Relaxed structures from a DFT study of these cases:
- I in place of one Cu atom in the top plane of the Cu(100) surface
- I in place of one Cu atom 1.8 Å below the Cu(100) surface
- I in place of one Cu atom 3.6 Å below the Cu(100) surface
- I in place of one Cu atom 5.4 Å below the Cu(100) surface

They can include metastable forms, forms that only their symmetry keeps from distorting, and reference structures, such as a clean host or a free molecule. Many lattices were held, and may come from another functional. Learned potentials proposed many of the starting structures, and made any amorphous part.

A slab (62 Cu and 1 I atoms), relaxed in rev-vdW-DF2 with the first 18 atoms held:
63
Lattice="7.6515 0 0 0 7.6515 0 0 0 24.3" pbc="T T F"
Cu 1.275 1.275 5.5
Cu 3.826 1.275 5.5
Cu 6.376 1.275 5.5
Cu 1.275 3.826 5.5
Cu 3.826 3.826 5.5
Cu 6.376 3.826 5.5
Cu 1.275 6.376 5.5
Cu 3.826 6.376 5.5
Cu 6.376 6.376 5.5
Cu 0 0 7.303
Cu 2.55 0 7.303
Cu 5.101 0 7.303
Cu 0 2.55 7.303
Cu 2.55 2.55 7.303
Cu 5.101 2.55 7.303
Cu 0 5.101 7.303
Cu 2.55 5.101 7.303
Cu 5.101 5.101 7.303
Cu 1.274 1.274 9.11
Cu 3.826 1.274 9.111
Cu 6.375 1.276 9.116
Cu 1.274 3.826 9.111
Cu 3.826 3.826 9.111
Cu 6.374 3.824 9.117
Cu 1.276 6.375 9.116
Cu 3.823 6.375 9.117
Cu 6.375 6.375 9.105
Cu 2.547 0.002 10.932
Cu 0.002 2.548 10.932
Cu 2.547 2.548 10.907
Cu 5.094 2.548 10.933
Cu 2.547 5.095 10.933
Cu 5.099 5.099 10.921
Cu 7.649 5.1 10.921
Cu 5.099 7.65 10.921
Cu 7.649 7.65 10.92
Cu 1.274 1.274 12.739
Cu 3.818 1.274 12.739
Cu 6.371 1.278 12.734
Cu 1.274 3.818 12.739
Cu 3.818 3.818 12.739
Cu 6.371 3.815 12.734
Cu 1.278 6.372 12.734
Cu 3.815 6.371 12.734
Cu 6.372 6.372 12.728
Cu 2.543 2.543 14.523
Cu 5.104 5.104 14.515
Cu 7.638 5.104 14.514
Cu 5.104 7.637 14.515
Cu 7.638 7.638 14.514
Cu 5.112 2.544 14.568
Cu 7.627 2.545 14.568
Cu 2.544 5.112 14.568
Cu 2.545 7.626 14.568
Cu 6.369 1.225 16.32
Cu 1.282 1.281 16.28
Cu 3.806 1.281 16.279
Cu 1.282 3.806 16.279
Cu 3.805 3.805 16.279
Cu 6.368 3.859 16.32
Cu 1.226 6.369 16.32
Cu 3.859 6.368 16.32
I 6.376 6.362 17.719

A slab (62 Cu and 1 I atoms), relaxed in rev-vdW-DF2 with the first 18 atoms held:
63
Lattice="7.6515 0 0 0 7.6515 0 0 0 24.3" pbc="T T F"
Cu 1.275 1.275 5.5
Cu 3.826 1.275 5.5
Cu 6.376 1.275 5.5
Cu 1.275 3.826 5.5
Cu 3.826 3.826 5.5
Cu 6.376 3.826 5.5
Cu 1.275 6.376 5.5
Cu 3.826 6.376 5.5
Cu 6.376 6.376 5.5
Cu 0 0 7.303
Cu 2.55 0 7.303
Cu 5.101 0 7.303
Cu 0 2.55 7.303
Cu 2.55 2.55 7.303
Cu 5.101 2.55 7.303
Cu 0 5.101 7.303
Cu 2.55 5.101 7.303
Cu 5.101 5.101 7.303
Cu 1.274 1.272 9.11
Cu 3.827 1.274 9.107
Cu 6.375 1.277 9.11
Cu 1.276 3.825 9.113
Cu 3.829 3.827 9.111
Cu 6.372 3.826 9.11
Cu 1.275 6.379 9.11
Cu 3.824 6.376 9.11
Cu 6.376 6.375 9.105
Cu 2.55 0.001 10.922
Cu 5.098 2.548 10.922
Cu 0.002 2.554 10.921
Cu 2.548 2.551 10.91
Cu 0.003 5.098 10.914
Cu 2.545 5.098 10.921
Cu 5.102 5.105 10.915
Cu 5.102 7.65 10.919
Cu 7.647 7.65 10.915
Cu 1.269 1.274 12.717
Cu 3.822 1.277 12.723
Cu 6.376 1.276 12.726
Cu 1.278 3.82 12.746
Cu 3.824 3.829 12.716
Cu 6.373 3.827 12.718
Cu 1.271 6.376 12.72
Cu 3.823 6.373 12.726
Cu 6.377 6.372 12.729
Cu 2.561 2.536 14.525
Cu 5.1 2.542 14.529
Cu 7.63 2.537 14.54
Cu 2.561 5.117 14.54
Cu 5.115 5.127 14.534
Cu 7.632 5.115 14.535
Cu 2.553 7.648 14.529
Cu 5.104 7.644 14.519
Cu 7.619 7.632 14.536
Cu 1.266 1.271 16.257
Cu 3.785 1.31 16.322
Cu 6.401 1.275 16.329
Cu 1.277 3.821 16.263
Cu 3.828 3.83 16.257
Cu 6.373 3.833 16.252
Cu 3.823 6.346 16.327
Cu 1.264 6.374 16.25
I 5.09 0.003 18.228

A slab (62 Cu and 1 I atoms), relaxed in rev-vdW-DF2 with the first 18 atoms held:
63
Lattice="7.6515 0 0 0 7.6515 0 0 0 24.3" pbc="T T F"
Cu 1.275 1.275 5.5
Cu 3.826 1.275 5.5
Cu 6.376 1.275 5.5
Cu 1.275 3.826 5.5
Cu 3.826 3.826 5.5
Cu 6.376 3.826 5.5
Cu 1.275 6.376 5.5
Cu 3.826 6.376 5.5
Cu 6.376 6.376 5.5
Cu 0 0 7.303
Cu 2.55 0 7.303
Cu 5.101 0 7.303
Cu 0 2.55 7.303
Cu 2.55 2.55 7.303
Cu 5.101 2.55 7.303
Cu 0 5.101 7.303
Cu 2.55 5.101 7.303
Cu 5.101 5.101 7.303
Cu 1.275 1.275 9.117
Cu 3.826 1.273 9.119
Cu 6.376 1.275 9.117
Cu 1.274 3.826 9.119
Cu 3.826 3.825 9.109
Cu 6.377 3.826 9.119
Cu 1.275 6.375 9.117
Cu 3.826 6.377 9.119
Cu 6.376 6.375 9.117
Cu -0.001 2.553 10.932
Cu 2.558 2.557 10.924
Cu 5.092 2.557 10.924
Cu -0.001 5.096 10.933
Cu 2.558 5.092 10.924
Cu 5.093 5.092 10.925
Cu -0.001 7.651 10.937
Cu 2.554 7.651 10.933
Cu 5.097 7.651 10.933
Cu 1.32 1.32 12.71
Cu 6.33 1.32 12.711
Cu 1.32 6.33 12.711
Cu 6.33 6.329 12.711
Cu 3.825 1.282 12.767
Cu 1.283 3.824 12.767
Cu 3.825 3.824 12.766
Cu 6.367 3.824 12.767
Cu 3.825 6.366 12.767
Cu 2.561 2.561 14.616
Cu 5.087 2.561 14.616
Cu 7.65 2.625 14.615
Cu 7.65 5.017 14.615
Cu 2.562 5.086 14.616
Cu 5.086 5.085 14.616
Cu 2.626 7.649 14.615
Cu 5.018 7.649 14.615
I 7.648 7.647 14.758
Cu 3.822 1.277 16.42
Cu 1.278 3.824 16.42
Cu 3.824 3.822 16.417
Cu 6.37 3.822 16.42
Cu 3.824 6.368 16.42
Cu 1.398 1.399 16.571
Cu 6.247 1.397 16.572
Cu 1.399 6.248 16.572
Cu 6.248 6.246 16.573

A slab (62 Cu and 1 I atoms), relaxed in rev-vdW-DF2 with the first 18 atoms held:
63
Lattice="7.6515 0 0 0 7.6515 0 0 0 24.3" pbc="T T F"
Cu 1.275 1.275 5.5
Cu 3.826 1.275 5.5
Cu 6.376 1.275 5.5
Cu 1.275 3.826 5.5
Cu 3.826 3.826 5.5
Cu 6.376 3.826 5.5
Cu 1.275 6.376 5.5
Cu 3.826 6.376 5.5
Cu 6.376 6.376 5.5
Cu 0 0 7.303
Cu 2.55 0 7.303
Cu 5.101 0 7.303
Cu 0 2.55 7.303
Cu 2.55 2.55 7.303
Cu 5.101 2.55 7.303
Cu 0 5.101 7.303
Cu 2.55 5.101 7.303
Cu 5.101 5.101 7.303
Cu 1.277 1.277 9.109
Cu 3.826 1.274 9.113
Cu 6.375 1.277 9.109
Cu 1.274 3.826 9.113
Cu 3.826 3.826 9.112
Cu 6.378 3.826 9.113
Cu 1.277 6.375 9.109
Cu 3.826 6.378 9.113
Cu 6.375 6.375 9.109
Cu 0 0 10.924
Cu 2.544 0 10.922
Cu 5.108 0 10.922
Cu 0 2.544 10.922
Cu 2.552 2.552 10.92
Cu 5.1 2.552 10.92
Cu 0 5.108 10.922
Cu 2.552 5.1 10.92
Cu 5.1 5.1 10.92
Cu 1.261 1.261 12.734
Cu 3.826 1.27 12.715
Cu 6.39 1.261 12.734
Cu 1.27 3.825 12.715
Cu 3.826 3.826 12.748
Cu 6.382 3.826 12.715
Cu 1.261 6.39 12.734
Cu 3.826 6.382 12.715
Cu 6.39 6.39 12.735
Cu 2.507 0 14.508
Cu 5.145 0 14.508
Cu 0 2.506 14.509
Cu 2.534 2.533 14.514
Cu 5.118 2.533 14.514
Cu 0 5.144 14.508
Cu 2.534 5.117 14.514
Cu 5.118 5.118 14.514
Cu 3.826 1.265 16.231
Cu 1.265 3.825 16.231
Cu 3.826 3.826 16.247
Cu 6.387 3.825 16.231
Cu 3.826 6.386 16.231
Cu 1.301 1.3 16.284
Cu 6.35 1.301 16.285
Cu 1.302 6.349 16.283
Cu 6.35 6.349 16.283
I 0 7.648 18.249

A slab (62 Cu and 1 I atoms), relaxed in rev-vdW-DF2 with the first 18 atoms held:
63
Lattice="7.6515 0 0 0 7.6515 0 0 0 24.3" pbc="T T F"
Cu 1.275 1.275 5.5
Cu 3.826 1.275 5.5
Cu 6.376 1.275 5.5
Cu 1.275 3.826 5.5
Cu 3.826 3.826 5.5
Cu 6.376 3.826 5.5
Cu 1.275 6.376 5.5
Cu 3.826 6.376 5.5
Cu 6.376 6.376 5.5
Cu 0 0 7.303
Cu 2.55 0 7.303
Cu 5.101 0 7.303
Cu 0 2.55 7.303
Cu 2.55 2.55 7.303
Cu 5.101 2.55 7.303
Cu 0 5.101 7.303
Cu 2.55 5.101 7.303
Cu 5.101 5.101 7.303
Cu 1.277 1.277 9.115
Cu 3.837 1.277 9.114
Cu 6.368 1.277 9.114
Cu 1.277 3.837 9.114
Cu 3.842 3.842 9.109
Cu 6.363 3.841 9.109
Cu 1.277 6.368 9.114
Cu 3.841 6.363 9.109
Cu 6.363 6.363 9.109
Cu 2.618 2.618 10.875
Cu 7.591 2.617 10.875
Cu 2.618 7.591 10.875
Cu 7.59 7.591 10.874
Cu 5.104 2.559 10.966
Cu 2.559 5.104 10.966
Cu 5.102 5.102 10.963
Cu 7.644 5.104 10.966
Cu 5.104 7.644 10.966
I 1.278 1.277 12.793
Cu 3.917 1.278 12.838
Cu 6.289 1.278 12.837
Cu 3.842 3.842 12.825
Cu 6.366 3.842 12.824
Cu 1.278 3.916 12.838
Cu 1.278 6.289 12.837
Cu 3.841 6.366 12.824
Cu 6.366 6.366 12.824
Cu 5.105 2.568 14.692
Cu 2.568 5.105 14.692
Cu 5.103 5.104 14.682
Cu 7.638 5.105 14.691
Cu 5.105 7.638 14.691
Cu 2.612 2.612 14.781
Cu 7.597 2.613 14.781
Cu 2.612 7.598 14.781
Cu 7.597 7.597 14.781
Cu 1.28 1.28 16.457
Cu 3.854 1.279 16.48
Cu 6.357 1.279 16.48
Cu 1.279 3.854 16.48
Cu 3.851 3.851 16.503
Cu 6.358 3.851 16.503
Cu 1.278 6.357 16.48
Cu 3.85 6.358 16.503
Cu 6.358 6.358 16.503

A slab (62 Cu and 1 I atoms), relaxed in rev-vdW-DF2 with the first 18 atoms held:
63
Lattice="7.6515 0 0 0 7.6515 0 0 0 24.3" pbc="T T F"
Cu 1.275 1.275 5.5
Cu 3.826 1.275 5.5
Cu 6.376 1.275 5.5
Cu 1.275 3.826 5.5
Cu 3.826 3.826 5.5
Cu 6.376 3.826 5.5
Cu 1.275 6.376 5.5
Cu 3.826 6.376 5.5
Cu 6.376 6.376 5.5
Cu 0 0 7.303
Cu 2.55 0 7.303
Cu 5.101 0 7.303
Cu 0 2.55 7.303
Cu 2.55 2.55 7.303
Cu 5.101 2.55 7.303
Cu 0 5.101 7.303
Cu 2.55 5.101 7.303
Cu 5.101 5.101 7.303
Cu 1.334 1.334 9.076
Cu 6.318 1.334 9.076
Cu 3.826 3.826 9.148
Cu 1.334 6.318 9.076
Cu 6.318 6.318 9.076
Cu 3.826 1.28 9.152
Cu 1.28 3.826 9.152
Cu 6.371 3.826 9.152
Cu 3.826 6.371 9.152
I 0 0 11.025
Cu 2.637 0 11.016
Cu 5.014 0 11.016
Cu -0.001 2.638 11.016
Cu 2.565 2.566 11.013
Cu 5.085 2.566 11.013
Cu -0.001 5.014 11.016
Cu 2.565 5.086 11.013
Cu 5.085 5.086 11.013
Cu 3.825 1.283 12.874
Cu 1.282 3.826 12.874
Cu 3.825 3.826 12.869
Cu 6.368 3.826 12.874
Cu 3.825 6.369 12.874
Cu 1.339 1.341 12.961
Cu 6.311 1.34 12.96
Cu 1.339 6.312 12.96
Cu 6.311 6.312 12.96
Cu 2.558 0.001 14.721
Cu 5.092 0 14.721
Cu 7.651 0 14.719
Cu 2.565 2.567 14.735
Cu 5.084 2.567 14.735
Cu 7.65 2.559 14.721
Cu 2.565 5.086 14.735
Cu 5.084 5.086 14.735
Cu 7.65 5.093 14.721
Cu 1.276 1.278 16.474
Cu 3.825 1.272 16.484
Cu 6.374 1.278 16.474
Cu 1.271 3.826 16.484
Cu 3.825 3.827 16.502
Cu 6.379 3.826 16.484
Cu 1.276 6.375 16.474
Cu 3.825 6.38 16.484
Cu 6.374 6.375 16.474

A slab (62 Cu and 1 I atoms), relaxed in rev-vdW-DF2 with the first 18 atoms held:
63
Lattice="7.6515 0 0 0 7.6515 0 0 0 24.3" pbc="T T F"
Cu 1.275 1.275 5.5
Cu 3.826 1.275 5.5
Cu 6.376 1.275 5.5
Cu 1.275 3.826 5.5
Cu 3.826 3.826 5.5
Cu 6.376 3.826 5.5
Cu 1.275 6.376 5.5
Cu 3.826 6.376 5.5
Cu 6.376 6.376 5.5
Cu 0 0 7.303
Cu 2.55 0 7.303
Cu 5.101 0 7.303
Cu 0 2.55 7.303
Cu 2.55 2.55 7.303
Cu 5.101 2.55 7.303
Cu 0 5.101 7.303
Cu 2.55 5.101 7.303
Cu 5.101 5.101 7.303
Cu 1.333 3.771 9.076
Cu 6.319 3.771 9.076
Cu 1.333 6.437 9.076
Cu 6.318 6.437 9.076
Cu 1.278 1.278 9.153
Cu 3.825 1.277 9.151
Cu 6.373 1.278 9.153
Cu 3.826 3.823 9.154
Cu 3.826 6.38 9.154
Cu 2.564 0.019 11.015
Cu 5.086 0.019 11.015
Cu -0.001 0.09 11.018
Cu -0.001 2.469 11.017
Cu 2.564 2.54 11.015
Cu 5.087 2.54 11.015
I 0 5.105 11.03
Cu 2.636 5.105 11.018
Cu 5.016 5.105 11.018
Cu 1.28 1.282 12.88
Cu 3.825 1.28 12.874
Cu 6.37 1.282 12.88
Cu 3.825 3.823 12.879
Cu 3.825 6.385 12.879
Cu 1.339 3.769 12.966
Cu 6.311 3.769 12.966
Cu 1.339 6.447 12.967
Cu 6.31 6.447 12.967
Cu 2.564 0.023 14.744
Cu 5.085 0.023 14.744
Cu 7.65 0.015 14.731
Cu 2.564 2.541 14.744
Cu 5.085 2.541 14.744
Cu 7.65 2.549 14.731
Cu 2.557 5.107 14.731
Cu 5.093 5.107 14.731
Cu 7.651 5.108 14.73
Cu 1.27 1.282 16.496
Cu 3.824 1.282 16.512
Cu 6.379 1.281 16.496
Cu 1.276 3.83 16.488
Cu 3.825 3.837 16.495
Cu 6.374 3.83 16.488
Cu 1.276 6.383 16.487
Cu 3.825 6.378 16.495
Cu 6.374 6.383 16.487
